Relaxed structures: P42/mmc PtS(101) on Pmc21 InGaN2(110) [wurtzite (10-10)]

3 cells of PtS(101) on 2 of InGaN2(110), with [10-1] along [1-10]; the film is strained by +4.5% and −4.3% in the plane and +0.5% along its normal. The learned potential PET-MAD placed the film on the substrate, for up to three pairs of terminations. DFT then relaxed up to 6 Å on each side of the interface, with the rest of the substrate held and the rest of the film rigid, and the same atoms of each slab alone.

The interface (32 Ga, 32 In, 64 N, 48 Pt and 48 S atoms), relaxed in r2SCAN+rVV10:
224
Lattice="0 6.7356 0 -10.8993 0 0 0 0 60.48" pbc="T T F"
N -6.003 2.797 7.39
N -0.553 2.797 7.39
N -6.254 5.939 7.371
N -0.804 5.939 7.371
In -8.043 2.738 7.484
In -2.593 2.738 7.484
Ga -8.029 6.052 7.712
Ga -2.579 6.052 7.712
In -5.474 0.948 8.22
In -0.024 0.948 8.22
Ga -5.49 4.426 8.221
Ga -0.04 4.426 8.221
N -8.984 4.494 8.189
N -3.535 4.494 8.189
N -8.771 0.937 8.376
N -3.321 0.937 8.376
N -5.998 4.467 10.198
N -0.549 4.467 10.198
N -6.225 0.874 10.284
N -0.775 0.874 10.284
Ga -8.153 0.976 10.307
Ga -2.704 0.976 10.307
In -8.166 4.386 10.257
In -2.716 4.386 10.257
N -8.958 6.156 11.123
N -3.508 6.156 11.123
In -5.466 2.638 11.193
In -0.016 2.638 11.193
Ga -5.46 6.076 11.177
Ga -0.01 6.076 11.177
N -8.74 2.582 11.256
N -3.29 2.582 11.256
Ga -8.167 2.631 13.15
Ga -2.717 2.631 13.15
In -8.173 6.063 13.113
N -6.003 6.12 13.08
In -2.724 6.063 13.113
N -0.553 6.12 13.08
N -6.223 2.545 13.199
N -0.774 2.545 13.199
N -8.948 1.088 14.031
N -3.499 1.088 14.031
Ga -10.892 1.003 14.08
Ga -5.442 1.003 14.08
N -8.728 4.249 14.15
N -3.278 4.249 14.15
In -10.898 4.306 14.117
In -5.449 4.306 14.117
In -8.173 0.985 16.014
N -6.003 1.042 15.981
In -2.724 0.985 16.014
N -0.553 1.042 15.981
N -6.223 4.202 16.1
N -0.774 4.202 16.1
Ga -8.167 4.288 16.051
Ga -2.717 4.288 16.051
N -8.948 2.746 16.932
N -3.499 2.746 16.932
Ga -10.892 2.66 16.981
Ga -5.442 2.66 16.981
In -10.898 5.963 17.018
In -5.449 5.963 17.018
N -8.728 5.906 17.051
N -3.278 5.906 17.051
In -8.173 2.642 18.915
In -2.724 2.642 18.915
N -6.003 2.699 18.883
N -0.553 2.699 18.883
Ga -8.167 5.946 18.952
N -6.223 5.86 19.001
Ga -2.717 5.946 18.952
N -0.774 5.86 19.001
N -8.948 4.403 19.833
N -3.499 4.403 19.833
In -10.898 0.885 19.919
In -5.449 0.885 19.919
Ga -10.892 4.317 19.882
Ga -5.442 4.317 19.882
N -8.728 0.828 19.952
N -3.278 0.828 19.952
In -8.173 4.299 21.816
In -2.724 4.299 21.816
N -6.003 4.357 21.784
N -0.553 4.357 21.784
N -6.223 0.781 21.902
N -0.774 0.781 21.902
Ga -8.167 0.867 21.853
Ga -2.717 0.867 21.853
N -8.948 6.06 22.734
N -3.499 6.06 22.734
In -10.898 2.542 22.82
In -5.449 2.542 22.82
Ga -10.892 5.975 22.783
Ga -5.442 5.975 22.783
N -8.728 2.485 22.853
N -3.278 2.485 22.853
N -0.592 6.046 24.64
Ga -8.165 2.53 24.74
In -8.16 6.023 24.694
N -5.999 6.012 24.671
In -2.758 5.982 24.735
N -6.219 2.44 24.829
N -0.795 2.449 24.792
Ga -2.739 2.508 24.784
Ga -0.038 0.892 25.65
N -8.75 4.182 25.644
In -0.026 4.253 25.636
Ga -5.443 0.869 25.69
N -8.988 1.015 25.653
N -3.307 4.141 25.74
N -3.493 0.981 25.759
In -5.454 4.224 25.754
N -6.096 0.813 27.537
N -0.596 0.91 27.547
Ga -8.167 4.31 27.476
Ga -2.778 4.221 27.633
N -0.837 4.208 27.579
In -8.245 0.865 27.654
N -6.259 4.133 27.739
In -2.782 0.754 27.83
Ga -0.067 2.611 28.267
N -8.983 2.793 28.399
Ga -5.694 2.45 28.458
N -3.627 2.648 28.498
N -8.7 5.772 28.626
N -3.478 5.661 28.738
In -0.013 5.894 28.758
In -5.668 5.874 28.969
S -8.217 3.008 29.949
S -3.756 2.793 30.199
S -0.426 2.904 30.473
Pt -8.07 5.165 30.637
Pt -5.618 1.623 30.81
Pt -3.653 4.96 30.825
Pt -0.414 5.057 31.118
Pt -2.131 1.62 31.242
Pt -9.509 1.733 31.258
S -7.595 0.495 31.692
S -3.866 0.265 31.865
S -0.333 0.38 31.99
S -7.644 4.416 32.981
S -3.935 4.343 33.104
S -0.377 4.387 33.378
Pt -5.799 3.136 33.867
Pt -9.419 3.178 34.035
Pt -7.569 6.533 33.958
Pt -2.177 3.142 34.091
Pt -3.952 6.454 34.06
Pt -0.361 6.544 34.153
S -7.586 1.94 34.813
S -4.025 1.908 34.836
S -0.328 1.975 34.917
S -7.629 6.003 36.331
S -3.995 6.003 36.331
S -0.362 6.003 36.331
Pt -7.629 1.418 37.127
Pt -3.996 1.418 37.127
Pt -0.363 1.418 37.127
Pt -9.445 4.787 37.126
Pt -5.811 4.787 37.126
Pt -2.178 4.787 37.126
S -7.628 3.569 37.922
S -3.995 3.569 37.922
S -0.362 3.569 37.922
S -7.629 0.91 39.37
S -3.995 0.91 39.37
S -0.362 0.91 39.37
Pt -7.629 3.06 40.166
Pt -3.996 3.06 40.166
Pt -0.363 3.06 40.166
Pt -9.445 6.43 40.166
Pt -5.811 6.43 40.166
Pt -2.178 6.43 40.166
S -7.628 5.212 40.961
S -3.995 5.212 40.961
S -0.362 5.212 40.961
S -7.629 2.553 42.41
S -3.995 2.553 42.41
S -0.362 2.553 42.41
Pt -9.445 1.337 43.205
Pt -5.811 1.337 43.205
Pt -2.178 1.337 43.205
Pt -7.629 4.703 43.205
Pt -3.996 4.703 43.205
Pt -0.363 4.703 43.205
S -7.628 0.119 44.001
S -3.995 0.119 44.001
S -0.362 0.119 44.001
S -7.629 4.196 45.449
S -3.995 4.196 45.449
S -0.362 4.196 45.449
Pt -9.445 2.979 46.244
Pt -5.811 2.979 46.244
Pt -2.178 2.979 46.244
Pt -7.629 6.346 46.245
Pt -3.996 6.346 46.245
Pt -0.363 6.346 46.245
S -7.628 1.761 47.04
S -3.995 1.761 47.04
S -0.362 1.761 47.04
S -7.626 5.819 48.493
S -3.993 5.819 48.493
S -0.36 5.819 48.493
Pt -7.627 1.234 49.297
Pt -3.994 1.234 49.297
Pt -0.361 1.234 49.297
Pt -9.442 4.614 49.326
Pt -5.809 4.614 49.326
Pt -2.176 4.614 49.326
S -7.627 3.381 50.099
S -3.994 3.381 50.099
S -0.36 3.381 50.099
S -7.626 0.705 51.562
S -3.993 0.705 51.562
S -0.36 0.705 51.562
Pt -7.623 2.905 52.283
Pt -3.99 2.905 52.283
Pt -0.357 2.905 52.283
Pt -9.444 6.186 52.307
Pt -5.811 6.186 52.307
Pt -2.177 6.186 52.307
S -7.627 4.978 53.163
S -3.994 4.978 53.163
S -0.36 4.978 53.163

The strained slab of P42/mmc PtS(101) alone (48 Pt and 48 S atoms), relaxed in r2SCAN+rVV10:
96
Lattice="0 6.7356 0 -10.8993 0 0 0 0 36" pbc="T T F"
S -7.781 2.871 6.535
S -4.147 2.871 6.535
S -0.514 2.871 6.535
Pt -9.597 1.672 7.411
Pt -5.964 1.672 7.411
Pt -2.331 1.672 7.411
Pt -7.781 4.934 7.4
Pt -4.147 4.934 7.4
Pt -0.515 4.934 7.4
S -7.781 0.408 8.123
S -4.147 0.408 8.123
S -0.514 0.408 8.123
S -7.782 4.466 9.564
S -4.149 4.466 9.564
S -0.515 4.466 9.564
Pt -9.598 3.216 10.303
Pt -5.965 3.216 10.303
Pt -2.332 3.216 10.303
Pt -7.782 6.597 10.376
Pt -4.149 6.597 10.376
Pt -0.515 6.597 10.376
S -7.782 2.015 11.174
S -4.149 2.015 11.174
S -0.516 2.016 11.174
S -7.782 6.097 12.646
S -4.149 6.097 12.646
S -0.516 6.097 12.646
Pt -7.783 1.511 13.442
Pt -4.149 1.511 13.442
Pt -0.516 1.511 13.442
Pt -9.598 4.88 13.441
Pt -5.965 4.88 13.441
Pt -2.332 4.88 13.441
S -7.782 3.662 14.237
S -4.149 3.662 14.237
S -0.516 3.662 14.237
S -7.782 1.004 15.685
S -4.149 1.004 15.685
S -0.516 1.004 15.685
Pt -7.783 3.154 16.481
Pt -4.149 3.154 16.481
Pt -0.516 3.154 16.481
Pt -9.598 6.523 16.48
Pt -5.965 6.523 16.48
Pt -2.332 6.523 16.48
S -7.782 5.305 17.276
S -4.149 5.305 17.276
S -0.516 5.305 17.276
S -7.782 2.647 18.724
S -4.149 2.647 18.724
S -0.516 2.647 18.724
Pt -9.598 1.43 19.52
Pt -5.965 1.43 19.52
Pt -2.332 1.43 19.52
Pt -7.783 4.797 19.52
Pt -4.149 4.797 19.52
Pt -0.516 4.797 19.52
S -7.782 0.212 20.315
S -4.149 0.212 20.315
S -0.516 0.212 20.315
S -7.782 4.289 21.764
S -4.149 4.289 21.764
S -0.516 4.289 21.764
Pt -9.598 3.073 22.559
Pt -5.965 3.073 22.559
Pt -2.332 3.073 22.559
Pt -7.783 6.439 22.56
Pt -4.149 6.439 22.56
Pt -0.516 6.439 22.56
S -7.782 1.855 23.355
S -4.149 1.855 23.355
S -0.516 1.855 23.355
S -7.78 5.913 24.808
S -4.147 5.913 24.808
S -0.514 5.913 24.808
Pt -7.781 1.328 25.612
Pt -4.148 1.328 25.612
Pt -0.515 1.328 25.612
Pt -9.596 4.707 25.641
Pt -5.963 4.707 25.641
Pt -2.33 4.707 25.641
S -7.78 3.474 26.414
S -4.147 3.474 26.414
S -0.514 3.474 26.414
S -7.78 0.798 27.877
S -4.146 0.798 27.877
S -0.513 0.798 27.877
Pt -7.777 2.998 28.598
Pt -4.144 2.998 28.598
Pt -0.511 2.998 28.598
Pt -9.597 6.28 28.622
Pt -5.964 6.28 28.622
Pt -2.331 6.28 28.622
S -7.78 5.072 29.478
S -4.147 5.072 29.478
S -0.514 5.072 29.478
